Relaxed surfaces of YCu6In6 (Immm)

Miller indices refer to the conventional cell with roughly a = 5.4 Å, b = 9.1 Å, c = 9.2 Å. A slab's termination, or an adsorbate's site, needn't be the most stable one. Unless it was free, the lattice is the bulk crystal's, which may come from another functional.

A (101) slab (12 Cu, 12 In and 2 Y atoms), relaxed in RPBE with the first 11 atoms held:
26
Lattice="7.1755 0 0 -1.1196 7.0876 0 0 0 23.3298" pbc="T T F"
Y 0 0 10.902
Cu 3.588 0 10.902
In 2.045 2.393 10.902
Cu -0.56 3.544 10.902
In 4.011 4.695 10.902
In 4.992 1.866 12.428
In 0.981 5.292 12.534
Cu 2.515 0.917 13.291
Cu 0.362 2.596 13.291
Cu 5.543 4.46 13.291
Cu 3.548 6.324 13.291
In -1.115 7.084 7.463
In 3.021 3.55 7.766
Cu 2.448 0.847 8.677
Cu 0.469 2.552 8.665
Cu 5.602 4.537 8.677
Cu 3.608 6.226 8.665
In 5.07 1.799 9.081
In 1.005 5.272 9.109
In 2.882 3.669 14.251
In -1 6.985 14.311
Cu 1.469 1.804 15.526
Y 5.086 1.785 15.526
Cu 4.503 5.355 15.526
In -0.051 4.192 15.834
In 1.908 6.484 15.834

A (101) slab (12 Cu, 12 In and 2 Y atoms), relaxed in RPBE with the first 13 atoms held:
26
Lattice="7.1755 0 0 -1.1196 7.0876 0 0 0 23.3298" pbc="T T F"
In -0.051 4.192 6.246
In 1.908 6.484 6.246
Cu 1.469 1.804 6.554
Y 5.086 1.785 6.553
Cu 4.503 5.355 6.554
In 2.882 3.669 7.829
In -1 6.985 7.769
Cu 2.515 0.917 8.789
Cu 0.362 2.596 8.789
Cu 5.543 4.46 8.789
Cu 3.548 6.324 8.789
In 0.981 5.292 9.545
In 4.992 1.866 9.652
Cu 3.557 0.017 11.136
In 2.034 2.457 11.052
Cu 6.594 3.571 11.136
In 3.946 4.695 11.052
Y 7.166 0.008 11.163
In 5.055 1.812 12.959
In 0.97 5.302 12.962
Cu 2.413 0.888 13.31
Cu 0.459 2.57 13.328
Cu 5.555 4.566 13.31
Cu 3.589 6.233 13.328
In 3.002 3.566 14.217
In 7.145 0.026 14.595

A (101) slab with CO2H added as an adsorbate (1 C, 12 Cu, 1 H, 12 In, 2 O and 2 Y atoms), relaxed in RPBE with the first 13 atoms held:
30
Lattice="7.1755 0 0 -1.1196 7.0876 0 0 0 23.3298" pbc="T T F"
In -1.115 7.084 6.213
In 3.021 3.55 6.516
Cu 2.448 0.847 7.427
Cu 0.469 2.552 7.415
Cu 5.602 4.537 7.427
Cu 3.608 6.226 7.415
In 5.07 1.799 7.831
In 1.005 5.272 7.859
Y 0 0 9.652
Cu 3.588 0 9.652
In 2.045 2.393 9.652
Cu -0.56 3.544 9.652
In 4.011 4.695 9.652
In 5.042 1.874 11.126
In 0.974 5.296 11.24
Cu 5.597 4.508 11.918
Cu 3.631 6.356 11.897
Cu 2.566 0.86 12.021
Cu 0.432 2.521 12.001
In 2.955 3.616 12.715
In -0.988 7.084 13.143
Cu 4.484 5.352 14.13
Y 4.806 1.69 14.438
Cu 1.76 1.802 14.367
In -0.193 4.048 14.414
In 1.881 6.136 14.355
C 2.62 1.974 16.159
O 3.86 1.944 16.451
H 0.91 2.163 16.932
O 1.832 2.114 17.253

A (101) slab with CO2H added as an adsorbate (1 C, 12 Cu, 1 H, 12 In, 2 O and 2 Y atoms), relaxed in RPBE with the first 13 atoms held:
30
Lattice="7.1755 0 0 -1.1196 7.0876 0 0 0 23.3298" pbc="T T F"
In -1.115 7.084 6.213
In 3.021 3.55 6.516
Cu 2.448 0.847 7.427
Cu 0.469 2.552 7.415
Cu 5.602 4.537 7.427
Cu 3.608 6.226 7.415
In 5.07 1.799 7.831
In 1.005 5.272 7.859
Y 0 0 9.652
Cu 3.588 0 9.652
In 2.045 2.393 9.652
Cu -0.56 3.544 9.652
In 4.011 4.695 9.652
In 5.012 1.884 11.111
In 1.007 5.294 11.247
Cu 5.598 4.491 11.896
Cu 3.641 6.347 11.882
Cu 0.399 2.538 12
Cu 2.58 0.9 12.062
In 2.932 3.609 12.838
In -0.992 7.042 13.039
Cu 4.524 5.331 14.134
Cu 1.53 1.812 14.339
In 1.964 6.279 14.33
Y 5.001 1.761 14.414
In -0.108 4.19 14.381
O 1.824 1.929 16.393
O 4.098 1.936 16.409
C 2.94 1.988 16.967
H 2.942 2.09 18.07

A (101) slab with CO2H added as an adsorbate (1 C, 12 Cu, 1 H, 12 In, 2 O and 2 Y atoms), relaxed in RPBE with the first 13 atoms held:
30
Lattice="7.1755 0 0 -1.1196 7.0876 0 0 0 23.3298" pbc="T T F"
In -1.115 7.084 6.213
In 3.021 3.55 6.516
Cu 2.448 0.847 7.427
Cu 0.469 2.552 7.415
Cu 5.602 4.537 7.427
Cu 3.608 6.226 7.415
In 5.07 1.799 7.831
In 1.005 5.272 7.859
Y 0 0 9.652
Cu 3.588 0 9.652
In 2.045 2.393 9.652
Cu -0.56 3.544 9.652
In 4.011 4.695 9.652
In 4.999 1.859 11.205
In 1.007 5.271 11.277
Cu 2.504 0.862 11.925
Cu 0.385 2.557 11.914
Cu 5.596 4.478 11.926
Cu 3.591 6.308 11.914
In 2.961 3.601 12.902
In -1.073 7.047 13.019
Cu 1.503 1.792 14.167
Cu 4.521 5.322 14.167
In 0 4.187 14.39
In 1.921 6.435 14.389
Y 5.061 1.807 14.786
O 4.142 2.593 16.773
O 5.838 1.143 16.874
C 4.969 1.886 17.446
H 4.93 1.918 18.553

A (101) slab (12 Cu, 12 In and 2 Y atoms), relaxed in RPBE with the first 13 atoms held:
26
Lattice="7.1755 0 0 -1.1196 7.0876 0 0 0 23.3298" pbc="T T F"
In -1.115 7.084 6.213
In 3.021 3.55 6.516
Cu 2.448 0.847 7.427
Cu 0.469 2.552 7.415
Cu 5.602 4.537 7.427
Cu 3.608 6.226 7.415
In 5.07 1.799 7.831
In 1.005 5.272 7.859
Y 0 0 9.652
Cu 3.588 0 9.652
In 2.045 2.393 9.652
Cu -0.56 3.544 9.652
In 4.011 4.695 9.652
In 4.955 1.897 11.039
In 1.024 5.256 11.272
Cu 0.349 2.506 11.94
Cu 3.636 6.351 11.94
Cu 2.562 0.876 11.97
Cu 5.591 4.418 11.97
In 2.908 3.646 12.956
In -0.947 6.94 13.03
Cu 1.499 1.777 14.204
Y 5.124 1.753 14.16
Cu 4.535 5.328 14.204
In -0.011 4.155 14.51
In 1.951 6.451 14.509
